Relaxed structures from a DFT study of these cases:
- tricarbonyl(trimethylenemethane)ruthenium adsorbed on a full inhibitor layer of 3-hexyne (bound by hexyne → C6H9* + ½ H2; 3.4 per nm²) on bare Co(0001)
- the reaction Ru(tmm)(CO)3 → C7H5O3Ru* + H* (by C-H scission; Ru(tmm)(CO)3 = tricarbonyl(trimethylenemethane)ruthenium) at a full inhibitor layer of 3-hexyne (bound by hexyne → C6H9* + ½ H2; 3.4 per nm²) on bare Co(0001)
- the reaction Ru(tmm)(CO)3 → Ru(tmm)(CO)2* + CO* (Ru(tmm)(CO)3 = tricarbonyl(trimethylenemethane)ruthenium) at a full inhibitor layer of 3-hexyne (bound by hexyne → C6H9* + ½ H2; 3.4 per nm²) on bare Co(0001)
- tricarbonyl(trimethylenemethane)ruthenium adsorbed on a full inhibitor layer of 3-hexyne (bound by hexyne → C6H9* + ½ H2; 3.4 per nm²), less one molecule per cell, on bare Co(0001)
- the reaction Ru(tmm)(CO)3 → C7H5O3Ru* + H* (by C-H scission; Ru(tmm)(CO)3 = tricarbonyl(trimethylenemethane)ruthenium) at a full inhibitor layer of 3-hexyne (bound by hexyne → C6H9* + ½ H2; 3.4 per nm²), less one molecule per cell, on bare Co(0001)

They can include metastable forms and reference structures, such as a clean host or a free molecule. Learned potentials proposed many of the starting structures, and made any amorphous part.

A slab (C37Co112H51O3Ru, net moment 197.4 μB), relaxed in r2SCAN+rVV10 with the first 56 atoms held:
204
Lattice="13.0347 0 0 -6.5174 11.2884 0 0 0 27.5" pbc="T T F"
Co 3.724 0.537 6
Co 10.242 0.537 6
Co -0.466 1.344 6
Co 6.052 1.344 6
Co 1.862 2.15 6
Co 8.38 2.15 6
Co 4.19 2.957 6
Co 10.707 2.957 6
Co 0 3.763 6
Co 6.517 3.763 6
Co 2.328 4.569 6
Co 8.845 4.569 6
Co -1.862 5.375 6
Co 4.655 5.375 6
Co 0.465 6.182 6
Co 6.983 6.182 6
Co -3.724 6.988 6
Co 2.793 6.988 6
Co -1.397 7.794 6
Co 5.121 7.794 6
Co 0.931 8.601 6
Co 7.448 8.601 6
Co -3.259 9.407 6
Co 3.259 9.407 6
Co -0.931 10.213 6
Co 5.586 10.213 6
Co -5.121 11.02 6
Co 1.397 11.02 6
Co 5.121 0.269 8.001
Co 11.638 0.269 8.001
Co 0.931 1.075 8.001
Co 7.448 1.075 8.001
Co 3.259 1.881 8.001
Co 9.776 1.881 8.001
Co -0.931 2.688 8.001
Co 5.586 2.688 8.001
Co 1.397 3.494 8.001
Co 7.914 3.494 8.001
Co 3.724 4.3 8.001
Co 10.242 4.3 8.001
Co -0.465 5.107 8.001
Co 6.052 5.107 8.001
Co 1.862 5.913 8.001
Co 8.38 5.913 8.001
Co -2.328 6.719 8.001
Co 4.19 6.719 8.001
Co 0 7.526 8.001
Co 6.517 7.526 8.001
Co -4.19 8.332 8.001
Co 2.328 8.332 8.001
Co -1.862 9.138 8.001
Co 4.655 9.138 8.001
Co 0.466 9.945 8.001
Co 6.983 9.945 8.001
Co -3.724 10.751 8.001
Co 2.793 10.751 8.001
Co 3.723 0.553 10.023
Co -0.451 1.346 10.047
Co -1.842 5.375 10.044
Co -3.719 6.987 10.018
Co 2.788 7.005 10.05
Co -1.376 7.804 10.021
Co -3.262 9.417 10.021
Co -0.914 10.221 10.042
Co -5.129 11.03 10.042
Co 10.245 0.545 10.089
Co 6.056 1.358 10.083
Co 8.403 2.149 10.093
Co 1.87 2.156 10.062
Co 10.699 2.937 10.052
Co 4.201 2.969 10.089
Co 0.004 3.797 10.056
Co 6.522 3.756 10.097
Co 2.344 4.566 10.061
Co 8.839 4.569 10.051
Co 4.657 5.348 10.069
Co 0.463 6.199 10.082
Co 6.975 6.184 10.088
Co 5.137 7.797 10.071
Co 0.942 8.638 10.094
Co 7.437 8.583 10.053
Co 3.265 9.411 10.083
Co 5.574 10.206 10.064
Co 1.4 11.03 10.075
Co -0.925 2.691 11.921
Co 10.278 4.293 11.921
Co -2.325 6.737 11.911
Co 4.207 6.723 11.924
Co -4.175 8.341 11.928
Co -1.894 9.124 11.918
Co 7.007 9.932 11.936
Co -3.737 10.739 11.93
Co 5.046 0.233 11.969
Co 11.729 0.261 12.02
Co 0.95 1.068 12.03
Co 3.293 1.844 12.019
Co 1.347 3.478 12.002
Co 7.911 3.57 12.048
Co 1.878 5.894 11.979
Co 8.473 5.935 12.005
Co -0.036 7.599 12.041
Co 2.761 10.714 12.041
Co 7.464 1.143 12.056
Co 9.789 1.911 12.111
Co 5.586 2.645 12.106
Co 3.691 4.316 12.105
Co -0.496 5.115 12.092
Co 6.017 5.079 12.064
Co 6.515 7.559 12.097
Co 2.287 8.266 12.073
Co 4.629 9.18 12.081
Co 0.429 9.977 12.071
C 6.543 0.045 13.44
C 10.268 0.501 13.435
C 1.928 2.151 13.512
C 2.777 3.235 13.491
C 7.553 4.922 13.519
C 0.426 6.235 13.465
C 7.073 6.213 13.452
C 5.801 1.213 13.575
C 1.452 7.147 13.552
C 4.243 10.5 13.554
C 3.297 4.389 14.14
C -0.459 5.347 14.13
C 6.753 7.419 14.126
C 0.255 10.127 14.13
C 9.984 1.677 14.168
H -1.086 2.581 14.31
H -4.246 8.118 14.326
H 2.504 5.081 14.407
H -2.036 6.797 14.393
H -1.807 9.572 14.469
H 1.263 9.993 14.506
H 0.534 0.953 14.635
H 8.997 1.723 14.626
H -0.008 4.461 14.574
H 5.784 7.439 14.618
H 8.959 3.89 14.711
H 5.352 3.991 14.714
C 1.51 1.427 14.784
C 7.93 4.233 14.816
H -2.5 5.16 14.825
H 3.182 7.109 14.761
C 7.809 8.253 14.805
H 7.574 9.321 14.771
H 2.217 0.6 14.913
H 7.345 3.314 14.889
C -1.675 5.87 14.853
C 2.152 7.473 14.864
H 4.525 8.862 14.912
C -0.816 9.424 14.914
C 4.552 9.95 14.944
H 4.508 0.471 15.045
C 5.139 1.36 14.952
H 4.454 2.199 14.965
C 11.096 2.333 14.951
H -0.629 8.352 14.952
H 2.255 8.552 14.96
C 4.472 4.518 15.07
H 4.742 5.572 15.168
H 5.594 10.21 15.172
H 10.769 3.251 15.439
H 11.48 1.67 15.738
H 2.592 10.371 15.816
H -1.452 6.081 15.91
H 7.922 7.967 15.859
H -0.854 9.795 15.949
C 1.492 2.287 16.042
H 0.79 3.119 15.953
H 6.905 0.723 16.057
H 4.23 4.153 16.08
C 7.803 5.053 16.093
H 1.483 5.816 16.116
H 8.503 5.89 16.088
C 1.552 6.905 16.147
C 3.649 10.438 16.078
C 6.063 1.412 16.167
H 2.48 2.702 16.249
H 6.798 5.456 16.224
H 10.357 0.187 16.345
H 6.463 2.411 16.342
H 0.553 7.297 16.338
H 1.189 1.69 16.905
O -3.636 10.322 16.877
H 8.037 4.427 16.958
H 2.187 7.177 16.994
H 3.804 9.829 16.971
H 5.51 1.123 17.064
O 5.45 7.672 17.253
C -4.512 10.068 17.568
C 6.102 8.439 17.797
O 11.976 0.864 18.523
C 6.093 11.203 18.607
Ru 7.164 9.636 18.847
H -3.636 8.088 19.718
H 7.879 7.065 19.859
C 8.334 8.047 19.908
H -3.66 10.442 20.463
C -4.725 10.349 20.634
H 5.816 8.045 20.797
C 6.315 9.005 20.82
C 7.744 9.04 20.751
H -5.196 11.17 21.159
H 5.8 9.797 21.348

A slab (C37Co112H51O3Ru, net moment 197.4 μB), relaxed in r2SCAN+rVV10 with the first 56 atoms held:
204
Lattice="13.0347 0 0 -6.5174 11.2884 0 0 0 27.5" pbc="T T F"
Co 3.724 0.537 6
Co 10.242 0.537 6
Co -0.466 1.344 6
Co 6.052 1.344 6
Co 1.862 2.15 6
Co 8.38 2.15 6
Co 4.19 2.957 6
Co 10.707 2.957 6
Co 0 3.763 6
Co 6.517 3.763 6
Co 2.328 4.569 6
Co 8.845 4.569 6
Co -1.862 5.375 6
Co 4.655 5.375 6
Co 0.465 6.182 6
Co 6.983 6.182 6
Co -3.724 6.988 6
Co 2.793 6.988 6
Co -1.397 7.794 6
Co 5.121 7.794 6
Co 0.931 8.601 6
Co 7.448 8.601 6
Co -3.259 9.407 6
Co 3.259 9.407 6
Co -0.931 10.213 6
Co 5.586 10.213 6
Co -5.121 11.02 6
Co 1.397 11.02 6
Co 5.121 0.269 8.001
Co 11.638 0.269 8.001
Co 0.931 1.075 8.001
Co 7.448 1.075 8.001
Co 3.259 1.881 8.001
Co 9.776 1.881 8.001
Co -0.931 2.688 8.001
Co 5.586 2.688 8.001
Co 1.397 3.494 8.001
Co 7.914 3.494 8.001
Co 3.724 4.3 8.001
Co 10.242 4.3 8.001
Co -0.465 5.107 8.001
Co 6.052 5.107 8.001
Co 1.862 5.913 8.001
Co 8.38 5.913 8.001
Co -2.328 6.719 8.001
Co 4.19 6.719 8.001
Co 0 7.526 8.001
Co 6.517 7.526 8.001
Co -4.19 8.332 8.001
Co 2.328 8.332 8.001
Co -1.862 9.138 8.001
Co 4.655 9.138 8.001
Co 0.466 9.945 8.001
Co 6.983 9.945 8.001
Co -3.724 10.751 8.001
Co 2.793 10.751 8.001
Co 3.724 0.553 10.025
Co -0.452 1.346 10.049
Co -1.844 5.375 10.042
Co -3.719 6.988 10.016
Co -1.376 7.805 10.021
Co -3.261 9.417 10.02
Co -0.915 10.22 10.045
Co -5.129 11.029 10.043
Co 10.247 0.544 10.089
Co 6.056 1.358 10.082
Co 8.404 2.149 10.092
Co 1.871 2.155 10.064
Co 10.7 2.937 10.053
Co 4.2 2.967 10.088
Co 0.004 3.795 10.055
Co 6.522 3.755 10.098
Co 2.342 4.567 10.063
Co 8.841 4.568 10.05
Co 4.656 5.348 10.069
Co 0.464 6.2 10.082
Co 6.975 6.183 10.085
Co 2.787 7.004 10.053
Co 5.135 7.793 10.07
Co 0.941 8.64 10.099
Co 7.437 8.585 10.051
Co 3.261 9.411 10.081
Co 5.576 10.208 10.06
Co 1.4 11.032 10.078
Co -0.925 2.69 11.924
Co 10.277 4.291 11.922
Co -2.326 6.739 11.91
Co 4.205 6.722 11.925
Co -4.175 8.342 11.926
Co -1.892 9.127 11.916
Co 7.007 9.932 11.935
Co -3.736 10.739 11.931
Co 5.048 0.234 11.972
Co 11.729 0.258 12.02
Co 0.952 1.069 12.036
Co 7.466 1.142 12.05
Co 3.293 1.844 12.023
Co 1.345 3.478 12.002
Co 7.912 3.57 12.047
Co 1.872 5.893 11.986
Co 8.473 5.936 11.999
Co -0.038 7.602 12.039
Co 2.764 10.712 12.039
Co 9.79 1.906 12.115
Co 5.587 2.645 12.105
Co 3.69 4.316 12.098
Co -0.502 5.118 12.085
Co 6.018 5.082 12.06
Co 6.516 7.56 12.093
Co 2.284 8.264 12.084
Co 4.628 9.174 12.063
Co 0.432 9.981 12.079
C 6.549 0.057 13.443
C 10.276 0.492 13.445
C 7.082 6.222 13.449
C 1.928 2.154 13.521
C 2.777 3.24 13.486
C 7.546 4.925 13.515
C 0.411 6.231 13.465
C 4.241 10.487 13.541
C 5.802 1.221 13.576
C 1.433 7.147 13.566
C 3.294 4.398 14.129
C -0.504 5.366 14.12
C 6.769 7.43 14.122
C 0.279 10.147 14.14
C 9.978 1.668 14.172
H -1.046 2.425 14.329
H -4.215 8.066 14.348
H 2.5 5.087 14.396
H -2.028 6.871 14.368
H -1.774 9.567 14.479
H 1.29 10.031 14.518
H 8.991 1.707 14.631
H -0.086 4.467 14.567
H 5.804 7.456 14.621
H 0.549 0.961 14.669
H 8.945 3.888 14.711
H 5.35 4.006 14.705
H -5.39 9.34 14.683
C 1.512 1.465 14.812
C 7.918 4.235 14.812
H -2.568 5.255 14.781
C -1.712 5.927 14.828
H 3.147 7.126 14.8
C 7.834 8.267 14.788
H 4.436 8.8 14.841
C 11.077 2.361 14.933
H 7.329 3.318 14.884
C 2.108 7.464 14.894
C -0.783 9.437 14.931
C 4.561 9.88 14.9
H 4.503 0.486 15.044
H 2.235 0.658 14.983
C 5.141 1.372 14.954
H 4.461 2.216 14.969
H -0.585 8.368 14.979
H 2.181 8.544 15.017
C 4.471 4.537 15.056
H 4.74 5.591 15.142
H 5.631 10.035 15.078
H 10.806 3.371 15.234
H 11.342 1.817 15.851
H 0.766 3.209 15.879
H -1.503 6.123 15.889
H 7.895 8.048 15.861
H 2.694 10.486 15.858
C 1.457 2.378 16.033
H -0.826 9.814 15.963
H 6.893 0.711 16.067
H 4.23 4.185 16.071
C 7.79 5.063 16.082
H 1.466 5.764 16.104
H 8.468 5.916 16.054
C 3.758 10.406 16.089
C 6.066 1.418 16.169
H 6.776 5.439 16.222
C 1.509 6.853 16.159
H 6.487 2.41 16.333
H 2.439 2.799 16.254
H 10.605 0.107 16.404
H 0.499 7.216 16.351
H 1.12 1.823 16.91
H 3.862 9.727 16.939
H 6.83 10.615 16.877
H 8.055 4.456 16.952
H 2.13 7.12 17.017
H 5.509 1.153 17.071
H -4.398 10.514 17.196
O 5.168 7.347 17.295
C -5.406 10.47 17.595
C 5.972 7.851 17.938
O -3.279 7.175 18.161
C -4.228 7.732 18.472
H 5.246 10.756 18.75
Ru 7.28 8.76 18.994
C -5.632 10.838 18.958
C 6.074 10.602 19.431
H -3.563 10.513 19.524
C -4.59 10.467 19.864
H 5.862 10.746 20.483
C 6.926 7.836 20.632
H -4.747 10.608 20.926
O 6.711 7.316 21.628

A slab (C37Co112H51O3Ru, net moment 196.8 μB), relaxed in r2SCAN+rVV10 with the first 56 atoms held:
204
Lattice="13.0347 0 0 -6.5174 11.2884 0 0 0 27.5" pbc="T T F"
Co 3.724 0.537 6
Co 10.242 0.537 6
Co -0.466 1.344 6
Co 6.052 1.344 6
Co 1.862 2.15 6
Co 8.38 2.15 6
Co 4.19 2.957 6
Co 10.707 2.957 6
Co 0 3.763 6
Co 6.517 3.763 6
Co 2.328 4.569 6
Co 8.845 4.569 6
Co -1.862 5.375 6
Co 4.655 5.375 6
Co 0.465 6.182 6
Co 6.983 6.182 6
Co -3.724 6.988 6
Co 2.793 6.988 6
Co -1.397 7.794 6
Co 5.121 7.794 6
Co 0.931 8.601 6
Co 7.448 8.601 6
Co -3.259 9.407 6
Co 3.259 9.407 6
Co -0.931 10.213 6
Co 5.586 10.213 6
Co -5.121 11.02 6
Co 1.397 11.02 6
Co 5.121 0.269 8.001
Co 11.638 0.269 8.001
Co 0.931 1.075 8.001
Co 7.448 1.075 8.001
Co 3.259 1.881 8.001
Co 9.776 1.881 8.001
Co -0.931 2.688 8.001
Co 5.586 2.688 8.001
Co 1.397 3.494 8.001
Co 7.914 3.494 8.001
Co 3.724 4.3 8.001
Co 10.242 4.3 8.001
Co -0.465 5.107 8.001
Co 6.052 5.107 8.001
Co 1.862 5.913 8.001
Co 8.38 5.913 8.001
Co -2.328 6.719 8.001
Co 4.19 6.719 8.001
Co 0 7.526 8.001
Co 6.517 7.526 8.001
Co -4.19 8.332 8.001
Co 2.328 8.332 8.001
Co -1.862 9.138 8.001
Co 4.655 9.138 8.001
Co 0.466 9.945 8.001
Co 6.983 9.945 8.001
Co -3.724 10.751 8.001
Co 2.793 10.751 8.001
Co -0.444 1.347 10.041
Co 10.711 2.951 10.044
Co -1.843 5.382 10.041
Co -3.723 6.995 10.032
Co 2.784 7.002 10.044
Co -1.387 7.823 10.039
Co 7.442 8.587 10.05
Co 3.729 0.537 10.051
Co 10.252 0.549 10.073
Co 6.05 1.342 10.068
Co 1.878 2.148 10.064
Co 8.416 2.159 10.057
Co 4.198 2.961 10.09
Co 6.528 3.74 10.082
Co 0.008 3.799 10.053
Co 2.345 4.563 10.058
Co 8.844 4.58 10.054
Co 4.654 5.342 10.057
Co 0.458 6.198 10.072
Co 6.976 6.178 10.077
Co 5.133 7.796 10.065
Co 0.939 8.632 10.077
Co -3.255 9.423 10.076
Co 3.272 9.404 10.074
Co -0.93 10.202 10.065
Co 5.577 10.204 10.06
Co -5.117 11.023 10.05
Co 1.404 11.024 10.055
Co -0.918 2.7 11.919
Co 10.272 4.304 11.92
Co -2.332 6.747 11.915
Co 4.196 6.713 11.913
Co 7.012 9.931 11.928
Co 5.078 0.222 12.022
Co 11.742 0.267 12.006
Co 0.961 1.064 12.039
Co 7.491 1.165 11.981
Co 3.295 1.841 12.035
Co 1.347 3.476 11.989
Co 7.921 3.572 12.041
Co 5.998 5.046 12.028
Co 1.87 5.889 11.971
Co 8.448 5.943 12.028
Co -0.053 7.616 12.028
Co -4.194 8.322 11.978
Co 0.463 9.971 12.045
Co 2.782 10.726 12.004
Co 9.805 1.922 12.071
Co 5.586 2.629 12.065
Co 3.685 4.315 12.117
Co -0.509 5.133 12.085
Co 6.492 7.543 12.062
Co 2.284 8.264 12.057
Co -1.912 9.125 12.096
Co 4.631 9.183 12.096
Co -3.743 10.74 12.06
C 6.788 0.073 13.431
C 10.286 0.527 13.408
C 6.941 6.159 13.419
C 6.004 1.2 13.527
C 1.908 2.163 13.514
C 2.776 3.235 13.492
C 7.503 4.9 13.511
C 0.414 6.259 13.452
C 1.461 7.145 13.531
C -3.023 9.854 13.519
C 4.237 10.522 13.554
C 10.003 1.722 14.112
C -0.496 5.404 14.123
C 6.454 7.305 14.092
C 0.734 10.242 14.122
C 3.202 4.418 14.154
H -1.025 2.484 14.291
H 1.808 10.206 14.259
H 2.347 5.053 14.354
H 9.01 1.789 14.549
H -0.079 4.494 14.544
H -1.93 6.975 14.513
H 5.438 7.208 14.474
H 0.52 0.952 14.636
H 3.22 7.126 14.687
H 8.406 7.913 14.731
H 7.262 9.242 14.667
O -3.081 9.818 14.725
C 1.454 1.501 14.803
H 5.338 2.728 14.842
H 8.897 3.913 14.754
C 7.861 4.244 14.832
H 5.281 4.538 14.794
H -2.562 5.361 14.807
C 2.185 7.452 14.832
C 5.549 1.669 14.892
C 11.1 2.392 14.894
H 7.281 3.33 14.93
C -1.666 5.979 14.886
C 7.362 8.181 14.906
H -0.349 8.519 14.861
H 2.196 0.729 15.035
H 2.259 8.529 14.952
H 4.658 8.938 14.958
C 4.581 10.025 14.957
H 4.571 1.197 15.059
H 10.821 3.389 15.23
C 4.276 4.63 15.193
C -0.079 9.535 15.154
H 5.592 10.39 15.156
H -1.003 10.064 15.358
H 4.187 5.64 15.595
H 7.532 1.409 15.781
H 11.372 1.809 15.784
H 0.571 3.227 15.8
C 1.309 2.447 15.99
H 4.171 3.942 16.041
H 8.342 5.983 16.017
H -1.419 6.066 15.954
H 7.155 8.063 15.974
C 6.481 1.377 16.073
C 7.711 5.1 16.08
H 1.686 5.744 16.107
C 1.634 6.834 16.114
H 0.488 9.473 16.087
H 2.693 10.022 16.081
C 3.69 10.461 16.12
H 10.082 0.253 16.163
H 2.255 2.932 16.227
H 6.684 5.436 16.232
H 0.595 7.111 16.28
H 6.297 0.395 16.503
H 0.983 1.898 16.875
H 6.325 2.114 16.863
H -3.218 7.187 16.924
H 8.016 4.527 16.959
H 2.214 7.189 16.97
Ru -3.398 10.026 17.145
H 4.153 10.143 17.055
C -5.218 10.457 17.125
H -1.077 8.329 17.183
O 6.709 10.706 17.334
C 3.657 0.519 17.41
C -3.643 7.845 17.672
O 3.913 1.57 17.811
C -1.527 8.989 17.913
H 8.413 7.577 18.05
C -2.759 8.594 18.496
H -0.854 9.63 18.469
C -3.415 9.639 19.244
H -4.401 9.447 19.649
H -2.803 10.32 19.825

A slab (C37Co112H51O3Ru, net moment 197.6 μB), relaxed in r2SCAN+rVV10 with the first 56 atoms held:
204
Lattice="13.0347 0 0 -6.5174 11.2884 0 0 0 27.5" pbc="T T F"
Co 3.724 0.537 6
Co 10.242 0.537 6
Co -0.466 1.344 6
Co 6.052 1.344 6
Co 1.862 2.15 6
Co 8.38 2.15 6
Co 4.19 2.957 6
Co 10.707 2.957 6
Co 0 3.763 6
Co 6.517 3.763 6
Co 2.328 4.569 6
Co 8.845 4.569 6
Co -1.862 5.375 6
Co 4.655 5.375 6
Co 0.465 6.182 6
Co 6.983 6.182 6
Co -3.724 6.988 6
Co 2.793 6.988 6
Co -1.397 7.794 6
Co 5.121 7.794 6
Co 0.931 8.601 6
Co 7.448 8.601 6
Co -3.259 9.407 6
Co 3.259 9.407 6
Co -0.931 10.213 6
Co 5.586 10.213 6
Co -5.121 11.02 6
Co 1.397 11.02 6
Co 5.121 0.269 8.001
Co 11.638 0.269 8.001
Co 0.931 1.075 8.001
Co 7.448 1.075 8.001
Co 3.259 1.881 8.001
Co 9.776 1.881 8.001
Co -0.931 2.688 8.001
Co 5.586 2.688 8.001
Co 1.397 3.494 8.001
Co 7.914 3.494 8.001
Co 3.724 4.3 8.001
Co 10.242 4.3 8.001
Co -0.465 5.107 8.001
Co 6.052 5.107 8.001
Co 1.862 5.913 8.001
Co 8.38 5.913 8.001
Co -2.328 6.719 8.001
Co 4.19 6.719 8.001
Co 0 7.526 8.001
Co 6.517 7.526 8.001
Co -4.19 8.332 8.001
Co 2.328 8.332 8.001
Co -1.862 9.138 8.001
Co 4.655 9.138 8.001
Co 0.466 9.945 8.001
Co 6.983 9.945 8.001
Co -3.724 10.751 8.001
Co 2.793 10.751 8.001
Co 6.046 1.332 10.046
Co 10.712 2.949 10.041
Co 6.543 3.726 10.049
Co 0.005 3.799 10.039
Co 2.354 4.57 10.038
Co 4.657 5.344 10.039
Co -1.843 5.384 10.038
Co -3.728 7.001 10.029
Co 2.79 7.01 10.037
Co -1.394 7.82 10.043
Co 1.4 11.017 10.038
Co 3.711 0.534 10.08
Co 10.266 0.548 10.073
Co -0.444 1.337 10.058
Co 1.874 2.146 10.06
Co 8.419 2.154 10.054
Co 4.191 2.952 10.083
Co 8.846 4.578 10.051
Co 0.456 6.199 10.065
Co 6.979 6.183 10.064
Co 5.133 7.805 10.065
Co 0.935 8.632 10.08
Co 7.441 8.591 10.065
Co -3.274 9.427 10.093
Co 3.279 9.4 10.053
Co -0.937 10.204 10.068
Co 5.588 10.218 10.102
Co -5.104 11.025 10.092
Co -0.922 2.706 11.908
Co 1.365 3.505 11.941
Co 10.264 4.303 11.918
Co 1.879 5.904 11.945
Co -2.329 6.725 11.911
Co 4.197 6.705 11.903
Co 5.066 0.246 12.007
Co 7.491 1.154 11.955
Co 5.583 2.641 12.015
Co 7.932 3.567 12.044
Co 6.005 5.018 11.978
Co 8.415 5.937 12.013
Co 6.477 7.533 12.046
Co -0.047 7.602 12.029
Co -4.188 8.306 12.004
Co -1.884 9.135 12.046
Co 7.02 9.934 11.998
Co 0.461 9.986 12.049
Co 2.778 10.719 11.955
Co 11.745 0.273 12.127
Co 0.984 1.103 12.067
Co 3.278 1.848 12.068
Co 9.8 1.915 12.072
Co 3.711 4.311 12.098
Co -0.499 5.118 12.088
Co 2.276 8.275 12.054
Co 4.617 9.175 12.103
Co -3.73 10.703 12.189
H 0.109 0.011 13.018
C 6.676 0.08 13.418
C 10.145 0.521 13.415
C 6.763 6.074 13.408
C 0.456 6.219 13.435
C 6.032 1.287 13.486
C 1.82 2.317 13.549
C 2.763 3.317 13.491
C 7.538 4.943 13.528
C 1.455 7.161 13.522
C 4.112 10.524 13.559
H -4.019 8.264 13.723
C -3.704 9.369 13.665
C 6.107 7.161 14.033
C 9.722 1.663 14.131
C 3.248 4.487 14.136
C -0.404 5.333 14.134
C 0.67 10.264 14.108
H 2.447 5.205 14.244
H 5.042 6.988 14.198
H 1.734 10.298 14.299
H 8.682 1.636 14.435
H -1.928 6.812 14.437
H 11.187 3.194 14.634
H 0.058 4.446 14.565
H 0.047 2.366 14.662
H 5.842 3.022 14.675
H 9.116 4.218 14.686
H 3.192 7.177 14.713
C 1.065 2.021 14.834
C 5.688 1.956 14.794
C 8.04 4.314 14.812
C 2.152 7.496 14.832
H -0.269 8.44 14.81
H 2.962 0.528 14.893
H 4.609 1.849 14.922
H 7.692 3.286 14.853
H 5.264 4.739 14.922
C -1.555 5.902 14.917
H 2.211 8.575 14.93
H 4.505 8.929 14.943
H 6.851 8.992 14.942
H 0.97 0.94 14.967
H -2.388 5.205 15.007
C -3.319 9.678 15.002
C 4.443 10.015 14.957
C 10.653 2.362 15.095
C 6.771 7.923 15.139
C -0.166 9.492 15.07
H -1.158 9.916 15.077
H 5.461 10.367 15.156
C 4.24 4.636 15.265
H 7.774 7.544 15.296
H 11.402 1.666 15.479
C -3.219 11.017 15.541
H 4.002 5.542 15.826
H -1.247 6.165 15.938
H -3.331 7.669 15.887
H 7.485 1.55 15.986
H 10.104 2.753 15.955
H 1.739 3.737 15.98
H 4.197 3.804 15.971
C 6.398 1.476 16.057
C 1.612 2.663 16.102
H 1.585 5.807 16.094
C 1.605 6.896 16.123
H 6.212 7.797 16.071
C -3.083 8.71 16.07
H 0.251 9.548 16.083
H 2.546 10.079 16.077
C 3.571 10.44 16.141
H -2.323 11.26 16.1
C 7.764 4.993 16.15
H 10.05 0.23 16.267
H 6.165 0.439 16.291
H 6.72 5.273 16.283
H 8.369 5.89 16.28
H 0.595 7.239 16.339
H 2.578 2.239 16.384
H -2.143 8.816 16.605
H 6.079 2.089 16.905
H 0.922 2.505 16.93
Ru -4.586 9.998 16.932
H 8.027 4.307 16.959
H 2.242 7.196 16.959
H 4.003 10.023 17.054
C -6.076 11.181 17.231
O 12.579 0.536 17.56
C 7.657 8.584 17.964
C -3.549 10.657 18.325
O 7.314 7.729 18.65
O -2.908 11.109 19.165
